Relaxed structures from a DFT study of these cases:
- an O vacancy with added NH near the interface of amorphous Al2O3 on amorphous InGaZnO4
- an O vacancy near the interface of amorphous Al2O3 on amorphous InGaZnO4

They can include metastable forms and reference structures, such as a clean host or a free molecule. Learned potentials proposed many of the starting structures, and made any amorphous part.

A periodic cell (Al52Ga20HIn20NO157Zn20, charge +2), relaxed in HSE06:
271
Lattice="11 0 0 0 11 0 0 0 25.6374" pbc="T T T"
Ga 8.391 3.649 0.047
H 8.748 6.066 0.129
O 7.377 9.311 0.18
In 2.601 4 0.416
Zn 3.369 0.609 0.701
O 9.155 5.43 0.738
O 5.836 7.124 0.686
Zn 6.334 10.716 0.791
Ga 5.742 5.225 1.102
In 3.759 7.487 1.057
O 1.645 7.652 1.071
O 5.777 3.162 1.158
O 3.897 5.359 1.286
In 8.951 8.814 1.316
O 0.142 0.825 1.397
In 0.147 6.221 1.354
Zn 0.013 2.882 1.539
O 3.294 9.837 1.535
O 2.852 2.256 1.641
O 9.099 2.903 1.554
Zn 1.398 9.546 1.665
O 0.895 4.438 2.227
O 5.596 0.258 2.435
O 8.65 10.444 2.516
Ga 5.828 2.087 2.579
O 9.529 7.351 2.705
Ga 10.268 0.217 2.901
O 6.404 5.506 2.889
O 4.3 7.706 3.09
Zn 8.336 5.846 3.275
O 0.33 9.665 3.339
Ga 2.801 2.068 3.468
Zn 8.878 2.836 3.483
In 4.147 9.878 3.497
O 1.006 6.708 3.578
O 7.229 1.956 3.716
O 4.583 2.649 3.873
Zn 4.988 4.662 4.014
Ga 1.339 4.858 3.991
Ga 10.721 7.969 4.006
O 2.771 0.361 4.065
Zn 2.839 7.111 4.222
In 7.293 10.884 4.196
O 10.128 1.372 4.302
O 9.313 4.509 4.301
In 5.942 7.34 4.404
O 1.615 3.02 4.472
O 5.921 9.386 4.466
O 3.188 5.194 4.551
Zn 1.486 10.217 4.974
O 7.803 6.812 5.109
O 2.839 8.829 5.084
O 8.678 10.038 5.519
Ga 5.548 2.397 5.583
O 6.138 4.149 5.56
Zn 0.037 3.102 5.753
O 10.606 8.144 5.775
O 6.463 0.886 5.923
O 0.846 5.009 5.881
In 8.257 4.827 6.055
O 4.938 6.849 6.176
In 9.685 0.613 6.349
In 2.717 4.08 6.421
O 3.975 2.322 6.6
In 8.621 8.204 6.627
O 9.383 2.709 6.698
O 0.762 10.802 6.699
Zn 0.253 6.586 6.807
In 3.761 8.349 6.929
Zn 2.565 0.986 7.176
O 1.312 2.644 7.279
O 4.074 10.428 7.28
Zn 5.591 5.452 7.446
O 9.379 6.284 7.385
O 1.685 7.76 7.63
In 6.336 10.835 7.669
O 7.036 8.843 7.838
O 7.347 4.474 7.88
Ga 0.767 9.376 7.92
O 3.959 4.499 8.014
O 8.452 0.474 8.089
In 8.058 2.57 8.483
O 6.04 1.898 8.615
Ga 4.37 2.739 8.59
O 10.091 9.076 8.656
Zn 8.534 5.535 9.05
O 4.144 8.377 9.029
O 3.27 1.213 9.127
In 0.314 3.087 9.054
Ga 3.844 10.271 9.17
O 5.87 6.175 9.314
O 1.925 9.825 9.35
O 10.961 1.132 9.624
O 9.433 3.781 9.578
Zn 2.25 7.664 9.611
In 6.243 8.191 9.671
O 5.659 10.426 9.766
In 9.356 10.921 9.926
O 1.802 3.969 10.084
Zn 1.649 0.509 10.246
O 8.333 7.072 10.243
Ga 9.987 7.924 10.178
O 4.565 3.455 10.4
Ga 4.706 5.32 10.427
O 0.5 6.958 10.406
Zn 6.118 1.266 10.545
O 8.074 1.493 10.56
O 3.219 6.468 10.801
Ga 2.946 3.037 11.273
O 9.759 9.411 11.313
In 1.292 5.405 11.638
O 2.196 1.456 11.778
In 9.149 2.812 11.752
O 5.887 8.532 11.948
O 3.369 9.398 11.879
Zn 7.561 6.285 11.985
Ga 4.23 7.56 12.012
O 10.922 3.749 12.13
O 5.46 5.974 12.065
O 5.256 1.255 12.244
O 8.13 4.524 12.409
Zn 4.98 10.37 12.439
O 2.894 4.293 12.569
O 10.16 1.169 12.851
Ga 0.98 1.319 13.142
Ga 9.803 8.951 13.109
O 8.305 7.773 13.209
O 0.554 8.277 13.433
Ga 2.281 9.137 13.363
Zn 4.398 4.942 13.484
O 3.27 7.373 13.538
Ga 5.959 2.061 13.702
O 0.632 5.596 13.678
O 7.815 2.208 13.791
Ga 6.7 8.459 13.764
Al 10.986 4.003 13.882
O 1.521 10.774 13.956
O 5.902 3.857 14.052
Al 7.775 4.081 14.082
O 6.255 10.207 14.072
O 1.018 2.669 14.359
O 9.498 9.943 14.601
Al 0.676 6.982 14.667
In 9.316 1.071 14.822
O 9.492 3.888 14.851
O 7.489 5.592 15.062
O 3.117 9.251 15.127
O 5.771 7.628 15.228
Al 3.67 7.527 15.34
O 5.338 1.467 15.378
O 4.162 5.72 15.377
O 10.228 7.237 15.611
Al 1.949 10.45 15.688
Al 6.205 10.949 15.67
O 2 6.778 15.768
O 3.084 3.42 15.862
Al 5.859 5.691 15.855
Al 1.399 2.557 16.123
Al 2.505 5.069 16.127
Al 8.676 6.486 16.066
Al 9.847 8.971 16.051
O 7.84 0.315 16.234
O 2.233 1.023 16.315
O 10.541 1.902 16.436
Al 4.615 2.775 16.417
O 0.716 4.283 16.445
O 8.219 8.239 16.385
O 0.472 9.666 16.396
Al 9.865 3.6 16.698
O 5.772 4.103 16.807
O 5.57 9.775 16.806
Al 6.533 8.224 16.928
O 8.104 2.81 17.225
O 8.953 5.152 17.221
O 3.999 7.704 17.277
O 6.673 6.393 17.389
Al 7.324 4.317 17.631
O 2.727 10.177 17.696
Al 7.932 1.165 17.776
Al 4.207 9.35 17.817
O 4.294 1.916 17.912
O 2.624 5.24 17.885
Al 2.634 1.053 18.144
O 1.539 2.538 18.125
Al 0.99 9.573 18.103
Al 2.786 6.905 18.314
Al 1.165 4.326 18.493
O 10.284 3.492 18.583
O 1.407 7.94 18.582
O 10.214 9.071 18.578
O 6.513 0.56 18.668
Al 10.907 1.806 18.727
O 6.77 8.497 18.719
O 9.35 0.818 18.764
O 0.865 0.192 18.874
O 0.14 5.723 18.959
Al 7.253 6.792 19.131
Al 9.486 5.033 19.293
Al 10.72 7.421 19.282
Al 5.099 1.491 19.436
O 7.506 4.701 19.357
O 8.972 6.816 19.367
O 4.6 9.374 19.598
Al 9.531 10.302 19.646
Al 6.427 9.983 19.76
O 3.378 0.852 19.886
O 3.573 6.75 19.892
O 1.971 4.227 20.262
O 5.936 2.817 20.418
O 6.028 6.39 20.361
O 0.463 1.91 20.529
O 8.033 10.191 20.489
Al 4.927 7.782 20.642
Al 0.989 0.187 20.733
Al 6.175 4.635 20.753
O 2.083 9.738 20.831
O 5.609 0.334 20.905
Al 3.767 10.42 20.938
Al 3.028 5.458 20.958
O 0.129 7.471 21.002
O 9.741 4.779 21.097
O 10.47 10.343 21.093
Al 1.371 3.059 21.436
O 6.262 8.778 21.438
Al 6.553 1.676 21.686
O 4.44 4.608 21.691
Al 1.719 8.138 21.685
Al 0.174 5.811 21.834
O 3.718 8.287 21.912
O 1.969 6.329 22.048
Al 7.664 9.577 22.084
O 8.236 2.18 22.162
Al 8.801 3.896 22.288
O 7.201 4.733 22.284
O 2.723 2.411 22.458
O 1.028 0.376 22.556
O 0.64 4.11 22.605
O 3.859 10.904 22.756
Al 4.172 3.308 22.871
Al 10.696 10.161 22.861
O 9.123 9.085 22.964
O 7.129 0.058 23.068
O 5.56 2.187 23.09
O 0.839 8.712 23.242
Al 2.478 0.841 23.287
O 10.401 6.163 23.417
Al 4.31 8.035 23.504
Al 8.401 1.248 23.715
Al 6.838 5.696 23.711
O 5.51 6.789 23.703
Al 5.376 10.956 23.674
Al 9.573 7.621 23.847
O 9.311 3.84 24.014
O 9.966 0.501 24.11
Al 0.044 4.416 24.22
O 5.427 9.248 24.193
O 7.932 7.021 24.311
O 4.123 3.48 24.628
O 3.06 7.914 24.679
O 2.004 0.61 24.941
Al 1.325 8.094 24.889
O 7.513 2.041 25.006
Al 5.728 2.599 25.042
Al 6.506 8 24.957
O 6.747 4.605 25.127
Al 0.308 1.066 25.242
O 0.482 2.853 25.212
O 5.138 0.801 25.253
O 1.14 5.351 25.28
N 10.357 8.135 25.524
O 0.191 9.414 25.602

A periodic cell (Al52Ga20HIn20NO157Zn20, charge +3, net moment 1 μB), relaxed in HSE06:
271
Lattice="11 0 0 0 11 0 0 0 25.6374" pbc="T T T"
Ga 8.522 3.567 0.038
O 0.09 9.828 0.038
O 9.837 5.364 0.23
O 7.428 9.31 0.181
O 1.516 7.399 0.498
In 2.873 3.842 0.592
Zn 3.329 0.468 0.709
O 5.973 7.109 0.681
Zn 6.179 10.512 0.772
In 3.858 7.43 0.98
O 5.747 3.064 1.142
Ga 5.875 5.225 1.109
O 4.027 5.321 1.419
In 8.84 8.6 1.436
Zn 1.381 9.196 1.366
O 3.245 9.577 1.375
O 10.837 0.996 1.5
In 0.356 6.068 1.46
O 2.907 2.096 1.709
Zn 10.779 2.926 1.705
O 8.897 3.576 1.888
O 5.248 0.17 2.244
O 1.062 4.267 2.19
Ga 5.762 1.916 2.514
O 9.598 7.003 2.606
O 8.696 10.136 2.742
O 6.528 5.463 2.906
Ga 10.299 0.015 2.955
Zn 8.502 5.262 3.013
O 4.36 7.625 3.038
O 0.39 9.439 3.161
O 7.276 1.6 3.45
O 1.145 6.609 3.444
In 4.113 9.748 3.445
Ga 2.816 1.918 3.536
Zn 8.822 2.596 3.726
O 4.62 2.504 3.894
Ga 10.745 7.777 3.919
O 2.704 0.189 4.026
Zn 5.091 4.535 3.957
Ga 1.487 4.742 3.972
Zn 2.995 6.978 4.26
In 7.393 10.723 4.344
O 10.108 1.171 4.369
In 6.074 7.259 4.354
O 5.938 9.315 4.383
O 1.629 2.922 4.489
O 9.419 4.272 4.486
O 3.296 5.068 4.522
Zn 1.451 9.995 4.954
O 2.887 8.701 5.07
O 7.89 6.828 5.195
O 6.274 4 5.447
Ga 5.55 2.318 5.616
O 10.69 8.069 5.663
O 8.732 9.991 5.731
Zn 10.995 3.178 5.754
O 0.943 5.022 5.819
O 6.554 0.867 5.95
In 8.24 4.914 6.06
O 4.989 6.79 6.129
In 2.747 4.03 6.432
In 9.794 0.554 6.506
O 3.982 2.268 6.602
In 8.715 8.161 6.737
O 0.847 10.725 6.692
Zn 0.335 6.573 6.797
O 9.494 2.607 6.853
In 3.851 8.32 6.918
Zn 2.552 0.949 7.164
O 1.325 2.641 7.262
O 4.133 10.395 7.271
O 9.485 6.245 7.43
Zn 5.601 5.502 7.525
O 1.749 7.735 7.624
In 6.39 10.799 7.708
O 7.348 4.504 7.871
O 7.035 8.789 7.875
O 3.998 4.472 7.991
Ga 0.826 9.338 7.954
O 8.442 0.443 8.192
In 8.041 2.572 8.485
O 6.039 1.897 8.613
Ga 4.37 2.722 8.602
O 10.119 9.003 8.579
In 0.279 3.066 9.01
O 4.172 8.356 9.027
O 3.272 1.192 9.11
Zn 8.561 5.523 9.075
Ga 3.866 10.255 9.158
O 5.874 6.158 9.387
O 1.958 9.803 9.373
O 10.974 1.085 9.543
O 9.411 3.771 9.604
Zn 2.28 7.639 9.604
In 6.25 8.187 9.713
O 5.659 10.43 9.794
In 9.332 10.995 10.042
O 1.755 3.965 10.068
Ga 9.993 7.927 10.142
Zn 1.658 0.504 10.232
O 8.34 7.077 10.248
O 4.54 3.454 10.408
O 0.509 6.976 10.399
Ga 4.706 5.316 10.503
Zn 6.087 1.283 10.555
O 8.03 1.546 10.605
O 3.215 6.472 10.828
Ga 2.907 3.052 11.259
O 9.755 9.411 11.287
In 1.267 5.419 11.624
O 2.151 1.476 11.763
In 9.1 2.891 11.754
O 3.352 9.425 11.893
Zn 7.535 6.338 11.998
Ga 4.199 7.583 12.044
O 5.865 8.548 11.971
O 10.869 3.817 12.136
O 5.428 6.002 12.128
O 5.218 1.281 12.251
O 8.059 4.571 12.415
Zn 4.956 10.398 12.441
O 2.868 4.309 12.555
O 10.117 1.201 12.802
Ga 0.933 1.362 13.123
Ga 9.78 8.97 13.089
O 8.274 7.812 13.219
O 0.53 8.327 13.431
Ga 2.252 9.192 13.37
Zn 4.342 4.959 13.517
O 3.224 7.424 13.566
Ga 5.923 2.089 13.703
O 0.636 5.642 13.679
O 7.779 2.259 13.801
Ga 6.67 8.502 13.78
Al 10.939 4.073 13.882
O 1.486 10.83 13.958
O 5.845 3.877 14.078
Al 7.707 4.135 14.087
O 6.225 10.251 14.084
O 0.958 2.72 14.335
O 9.452 9.99 14.56
Al 0.659 7.031 14.66
In 9.273 1.103 14.791
O 9.434 3.983 14.842
O 7.422 5.655 15.059
O 3.071 9.311 15.149
O 5.723 7.692 15.252
O 5.294 1.513 15.385
O 4.118 5.783 15.398
Al 3.621 7.591 15.364
O 10.188 7.293 15.571
Al 1.903 10.517 15.694
Al 6.161 10.999 15.68
O 1.957 6.836 15.798
O 3.032 3.485 15.853
Al 5.811 5.781 15.878
Al 8.64 6.545 16.03
Al 9.807 9.024 16.005
Al 1.334 2.626 16.09
Al 2.495 5.14 16.142
O 7.803 0.366 16.237
O 2.152 1.1 16.319
O 10.474 1.979 16.397
Al 4.573 2.842 16.398
O 0.659 4.353 16.416
O 8.186 8.297 16.374
O 0.406 9.742 16.393
Al 9.753 3.645 16.669
O 5.707 4.183 16.823
O 5.516 9.833 16.819
Al 6.503 8.298 16.935
O 8.034 2.891 17.212
O 8.886 5.229 17.213
O 3.939 7.744 17.329
O 6.627 6.473 17.405
Al 7.259 4.406 17.635
O 2.678 10.258 17.683
Al 7.893 1.241 17.763
Al 4.142 9.406 17.819
O 4.23 1.985 17.894
O 2.548 5.281 17.928
Al 2.567 1.142 18.133
O 1.485 2.656 18.142
Al 0.934 9.658 18.095
Al 0.983 4.434 18.31
Al 2.706 6.955 18.361
O 10.22 3.577 18.555
O 1.367 8.038 18.578
O 10.191 9.148 18.629
O 6.468 0.651 18.665
O 6.741 8.592 18.717
O 9.316 0.918 18.759
Al 10.875 1.905 18.758
O 0.033 5.84 18.786
O 0.854 0.292 18.86
Al 7.214 6.89 19.144
Al 9.423 5.154 19.25
Al 10.715 7.497 19.305
Al 5.046 1.592 19.409
O 7.477 4.799 19.354
O 8.932 6.932 19.446
O 4.537 9.46 19.608
Al 9.486 10.401 19.638
Al 6.38 10.07 19.745
O 3.3 0.973 19.897
O 3.396 6.85 19.998
O 5.911 6.476 20.291
O 5.869 2.912 20.388
O 0.465 2.013 20.526
O 7.987 10.284 20.481
O 1.636 4.583 20.646
Al 4.842 7.877 20.626
Al 1.03 0.285 20.709
Al 6.121 4.74 20.749
O 5.536 0.429 20.893
O 2.119 9.809 20.886
O 9.767 4.871 21.045
O 0.361 7.314 20.981
O 10.488 10.46 21.031
Al 3.761 10.582 20.951
Al 2.992 5.596 21.149
O 6.188 8.867 21.416
Al 1.265 3.104 21.588
Al 6.491 1.776 21.659
O 4.407 4.704 21.726
Al 0.307 5.655 21.791
Al 1.725 8.261 21.782
O 3.736 8.217 22.037
Al 7.634 9.591 22.046
O 8.221 2.172 22.127
Al 8.776 3.902 22.119
O 7.2 4.757 22.165
O 1.039 0.499 22.532
O 2.709 2.553 22.53
O 2.051 6.34 22.495
O 0.337 3.985 22.768
Al 10.669 10.298 22.783
O 3.806 10.989 22.8
Al 4.208 3.402 22.918
O 9.102 9.127 22.851
O 7.043 0.027 23.071
O 5.618 2.329 23.089
O 0.634 8.802 23.162
Al 2.433 0.976 23.365
Al 4.586 7.744 23.478
O 6.053 6.782 23.619
Al 8.32 1.19 23.657
O 10.899 6.345 23.665
Al 5.324 10.786 23.683
O 8.974 4.354 23.824
Al 7.398 5.587 23.771
Al 9.993 7.903 23.794
O 9.89 0.491 24.012
Al 1.736 6.562 24.34
O 5.407 9.118 24.27
Al 10.788 4.479 24.382
O 8.375 7.062 24.458
O 3.41 7.129 24.583
O 4.224 3.501 24.673
Al 6.741 7.912 24.928
O 1.844 0.977 25.019
O 7.589 2.05 25.006
Al 5.755 2.513 25.032
O 1.447 4.935 25.122
O 5.122 0.739 25.184
Al 0.049 1.042 25.329
O 10.522 2.846 25.312
O 6.963 4.679 25.298
H 9.292 6.064 25.423
N 10.249 8.813 25.5

A periodic cell (Al52Ga20HIn20NO157Zn20, charge +4, net moment 2 μB), relaxed in HSE06:
271
Lattice="11 0 0 0 11 0 0 0 25.6374" pbc="T T T"
Ga 8.546 3.585 0.038
O 7.564 9.437 0.033
O 9.809 5.4 0.207
O 10.709 9.581 0.299
O 1.491 7.434 0.539
In 2.918 3.903 0.584
Zn 3.383 0.507 0.722
Zn 6.324 10.63 0.711
O 6.523 7.198 0.841
In 3.72 7.491 0.987
Ga 5.976 5.263 1.135
O 5.74 3.095 1.152
O 4.138 5.445 1.24
O 10.812 0.952 1.44
O 3.189 9.608 1.363
In 0.314 6.072 1.461
Zn 1.345 9.2 1.463
In 8.227 8.293 1.62
O 2.898 2.15 1.694
Zn 10.794 2.897 1.764
O 8.92 3.58 1.887
O 5.235 0.178 2.146
O 1.069 4.281 2.178
Ga 5.755 1.916 2.505
O 9.552 6.982 2.602
O 8.615 9.968 2.716
Ga 10.188 10.923 2.848
O 6.521 5.44 2.952
O 4.337 7.623 2.978
Zn 8.507 5.224 3.054
O 0.367 9.443 3.184
O 7.294 1.553 3.376
O 1.104 6.617 3.438
In 4.131 9.761 3.41
Ga 2.797 1.936 3.527
Zn 8.816 2.568 3.757
O 4.614 2.486 3.89
Ga 10.692 7.787 3.911
O 2.711 0.192 3.97
Zn 5.096 4.502 4.009
Ga 1.464 4.741 3.972
Zn 2.97 6.988 4.236
O 5.987 9.268 4.229
O 10.02 1.06 4.282
In 7.413 10.71 4.339
In 6.045 7.226 4.393
O 1.586 2.916 4.481
O 9.431 4.249 4.493
O 3.288 5.071 4.478
Zn 1.461 10.02 4.926
O 2.908 8.715 5.035
O 7.875 6.793 5.201
O 6.286 3.943 5.458
Ga 5.518 2.281 5.635
O 10.663 8.056 5.657
Zn 10.98 3.225 5.819
O 0.955 5.037 5.818
O 8.699 9.961 5.752
O 6.501 0.808 5.912
In 8.24 4.878 6.077
O 4.957 6.775 6.137
In 2.737 4.037 6.444
In 9.784 0.535 6.468
O 3.94 2.261 6.591
O 0.844 10.73 6.672
O 9.409 2.584 6.752
Zn 0.33 6.583 6.801
In 8.71 8.134 6.756
In 3.822 8.32 6.92
Zn 2.518 0.958 7.186
O 1.291 2.669 7.289
O 4.126 10.389 7.259
O 9.489 6.216 7.427
Zn 5.601 5.509 7.56
O 1.748 7.743 7.607
In 6.402 10.783 7.706
O 7.341 4.502 7.889
O 7.023 8.767 7.875
Ga 0.82 9.344 7.945
O 4.003 4.462 7.985
O 8.454 0.437 8.18
In 8.046 2.561 8.475
O 6.038 1.887 8.581
Ga 4.371 2.719 8.611
O 10.119 8.987 8.567
O 4.167 8.354 9.025
O 3.268 1.193 9.107
In 0.316 3.065 9.095
Zn 8.571 5.512 9.086
Ga 3.869 10.256 9.145
O 5.872 6.16 9.406
O 1.958 9.802 9.36
O 10.991 1.073 9.553
O 9.422 3.754 9.584
Zn 2.285 7.645 9.609
In 6.245 8.188 9.725
O 5.661 10.432 9.783
In 9.337 10.995 10.04
O 1.811 3.97 10.088
Ga 10.004 7.92 10.141
O 8.352 7.07 10.247
Zn 1.669 0.479 10.258
O 4.567 3.448 10.412
O 0.522 6.969 10.388
Zn 6.089 1.28 10.549
Ga 4.716 5.312 10.532
O 8.029 1.547 10.591
O 3.224 6.476 10.838
Ga 2.946 3.039 11.288
O 9.765 9.409 11.278
In 1.296 5.424 11.631
O 2.161 1.473 11.772
In 9.092 2.883 11.764
O 3.348 9.432 11.894
Zn 7.548 6.341 12.001
O 5.864 8.559 11.968
O 10.873 3.815 12.114
O 5.438 6.011 12.146
Ga 4.202 7.591 12.052
O 5.217 1.288 12.247
O 8.062 4.57 12.414
Zn 4.948 10.406 12.45
O 2.895 4.308 12.568
O 10.118 1.2 12.796
Ga 0.933 1.36 13.125
Ga 9.784 8.97 13.082
O 8.275 7.817 13.216
O 0.533 8.325 13.426
Ga 2.252 9.194 13.374
Zn 4.358 4.968 13.534
O 3.226 7.431 13.571
Ga 5.926 2.089 13.704
O 0.645 5.638 13.67
O 7.785 2.257 13.792
Ga 6.671 8.507 13.78
Al 10.939 4.072 13.863
O 1.478 10.828 13.963
O 5.854 3.875 14.086
Al 7.71 4.137 14.088
O 6.221 10.255 14.086
O 0.961 2.725 14.328
O 9.456 9.991 14.553
Al 0.665 7.027 14.653
In 9.274 1.101 14.789
O 9.439 3.987 14.833
O 7.426 5.654 15.067
O 3.072 9.316 15.157
O 5.731 7.697 15.258
O 5.297 1.516 15.389
O 4.123 5.789 15.405
Al 3.621 7.596 15.369
O 10.193 7.292 15.561
Al 6.161 0.001 15.682
Al 1.898 10.518 15.696
O 1.958 6.837 15.798
O 3.035 3.486 15.856
Al 5.816 5.787 15.885
Al 8.649 6.546 16.028
Al 9.812 9.022 15.993
Al 1.338 2.627 16.083
Al 2.503 5.144 16.142
O 7.806 0.366 16.236
O 2.152 1.1 16.322
O 10.477 1.981 16.39
Al 4.577 2.845 16.402
O 0.661 4.356 16.414
O 8.197 8.297 16.381
O 0.405 9.739 16.401
Al 9.755 3.646 16.659
O 5.708 4.188 16.83
O 5.523 9.836 16.829
Al 6.513 8.301 16.936
O 8.039 2.898 17.2
O 8.897 5.236 17.217
O 3.939 7.745 17.335
O 6.633 6.476 17.413
Al 7.265 4.412 17.63
O 2.679 10.26 17.697
Al 7.899 1.25 17.756
Al 4.143 9.407 17.82
O 4.229 1.987 17.901
O 2.547 5.284 17.931
Al 2.569 1.145 18.132
O 1.488 2.66 18.144
Al 0.936 9.656 18.102
Al 0.979 4.437 18.287
Al 2.709 6.956 18.368
O 10.223 3.58 18.55
O 1.37 8.038 18.6
O 6.473 0.664 18.663
O 6.748 8.595 18.724
O 10.199 9.149 18.65
O 9.319 0.929 18.76
Al 10.88 1.912 18.758
O 0.047 5.838 18.819
O 0.853 0.294 18.865
Al 7.222 6.893 19.145
Al 9.427 5.15 19.25
Al 10.715 7.5 19.32
Al 5.047 1.595 19.413
O 7.483 4.793 19.354
O 8.937 6.927 19.46
O 4.553 9.462 19.616
Al 9.497 10.415 19.637
Al 6.388 10.089 19.719
O 3.3 0.968 19.909
O 3.405 6.86 20.006
O 5.921 6.476 20.296
O 5.876 2.908 20.395
O 0.477 2.022 20.529
O 7.988 10.289 20.468
Al 4.86 7.882 20.628
Al 1.04 0.294 20.707
O 1.649 4.602 20.682
Al 6.128 4.735 20.734
O 5.548 0.423 20.898
O 2.115 9.808 20.907
O 9.775 4.858 21.05
O 0.339 7.328 21.017
O 10.49 10.479 21.04
Al 3.767 10.574 20.956
Al 3.013 5.611 21.16
O 6.206 8.842 21.463
Al 1.285 3.102 21.594
Al 6.51 1.771 21.661
O 4.418 4.709 21.726
Al 0.326 5.631 21.762
Al 1.729 8.262 21.795
O 3.749 8.24 22.037
Al 7.641 9.617 22.034
O 8.241 2.167 22.139
Al 8.776 3.898 22.12
O 7.197 4.76 22.162
O 1.05 0.505 22.536
O 2.727 2.544 22.532
O 2.073 6.379 22.503
O 0.367 3.983 22.781
Al 10.676 10.323 22.786
O 3.817 10.983 22.807
Al 4.224 3.399 22.906
O 9.115 9.184 22.859
O 7.058 0.046 23.066
O 5.645 2.346 23.089
O 0.611 8.806 23.221
Al 2.449 0.97 23.367
Al 4.584 7.784 23.488
O 10.91 6.335 23.647
Al 8.339 1.189 23.677
Al 9.959 7.849 23.667
Al 5.34 10.807 23.678
O 8.983 4.337 23.826
Al 7.366 5.58 23.753
O 5.974 6.747 23.762
O 9.931 0.507 24.053
O 8.365 7.061 24.247
Al 1.724 6.603 24.329
O 5.437 9.134 24.28
Al 10.8 4.514 24.37
O 3.372 7.25 24.598
O 4.227 3.507 24.659
Al 6.829 7.986 24.845
O 1.835 0.942 25.019
O 7.612 2.051 25.03
Al 5.772 2.552 25.031
O 1.46 4.991 25.137
O 5.14 0.776 25.164
Al 0.071 1.19 25.3
O 10.563 2.918 25.337
O 6.968 4.67 25.29
H 9.295 6.092 25.372
N 10.118 8.57 25.571
